Relaxed point defects in YHfN2 (I41/amd)

Each is one defect in a periodic cell, named by the atoms that it adds and removes. Nearby atoms may have rearranged, and its site needn't be the most stable one. Unless it was free, the lattice is the bulk crystal's, which may come from another functional.

O in place of one N atom (Hf16N31OY16), relaxed in r2SCAN:
64
Lattice="-9.3924 0 0 4.6962 4.6962 9.3626 0 18.7848 18.7251" pbc="T T T"
Hf -6.894 1.174 1.174
N -4.696 1.174 1.231
Hf -2.499 1.174 1.174
O 0 1.174 1.235
Y -7.04 3.519 3.51
Y -2.352 3.519 3.51
N -4.696 3.527 3.605
N 0 3.509 3.588
Hf -4.696 3.517 5.848
Hf 0 3.536 5.843
N -2.355 3.523 5.944
N 2.355 3.523 5.944
Y -4.696 5.87 8.164
Y 0 5.87 8.164
Hf -7.062 8.215 8.193
Hf -2.33 8.215 8.193
N -2.36 5.87 8.292
N 2.36 5.87 8.292
N -7.037 8.205 10.439
N -2.355 8.205 10.439
Y -4.696 8.225 10.537
Y 0 8.235 10.537
Hf -7.071 10.566 10.536
Hf -2.322 10.566 10.536
N -4.696 10.566 10.613
N 0 10.566 10.615
N -7.039 10.566 12.782
N -2.354 10.566 12.782
Hf -4.696 10.566 12.878
Hf 0 10.566 12.887
N -4.696 12.928 12.95
N 0 12.91 12.968
N -4.696 10.566 15.124
N 0 10.566 15.141
Y -2.35 10.566 15.206
Y 2.35 10.566 15.206
Hf -4.696 12.9 15.206
Hf 0 12.919 15.21
N -2.341 12.914 15.307
N 2.341 12.914 15.307
N -4.696 12.917 17.468
N 0 12.908 17.48
Y -4.696 15.263 17.537
N -2.346 15.263 17.65
Y 0 15.263 17.552
N 2.346 15.263 17.65
N -7.051 17.624 19.802
N -2.341 17.624 19.802
Y -4.696 17.595 19.9
Y 0 17.604 19.9
N -7.086 19.959 22.14
N -2.306 19.959 22.14
Y -2.352 17.614 22.235
Y 2.352 17.614 22.235
Hf -4.696 19.959 22.25
Hf 0 19.959 22.311
N -4.696 19.959 24.507
N 0 19.959 24.478
Y -2.355 19.959 24.574
Y 2.355 19.959 24.574
N -4.696 22.313 26.842
N 0 22.305 26.831
Hf -2.33 22.31 26.918
Hf 2.33 22.31 26.918
